Relaxed crystal structures

NaLiWO4 (P4122), relaxed in r2SCAN:
{"group": "P4_122", "cell": {"a": 6.231, "c": 8.722}, "sites": [["Na", "4a", 0, 0.2548, 0], ["Li", "4b", 0.5, 0.2676, 0], ["W", "4c", 0.2572, 0.2572, 0.375], ["O", "8d", 0.0148, 0.2638, 0.2672], ["O", "8d", 0.4822, 0.2654, 0.2477]]}

NaLaO(SO4) (P21/c), relaxed in r2SCAN:
{"group": "P2_1/c", "cell": {"a": 10.719, "b": 4.489, "c": 8.798, "beta": 89.36}, "sites": [["La", "4e", 0.0949, 0.2429, 0.1236], ["Na", "4e", 0.4833, 0.7279, 0.123], ["S", "4e", 0.3004, 0.8242, 0.3747], ["O", "4e", 0.0039, 0.7293, 0.1259], ["O", "4e", 0.2963, 0.0105, 0.236], ["O", "4e", 0.2983, 0.0166, 0.512], ["O", "4e", 0.1982, 0.6073, 0.378], ["O", "4e", 0.4255, 0.6765, 0.3735]]}
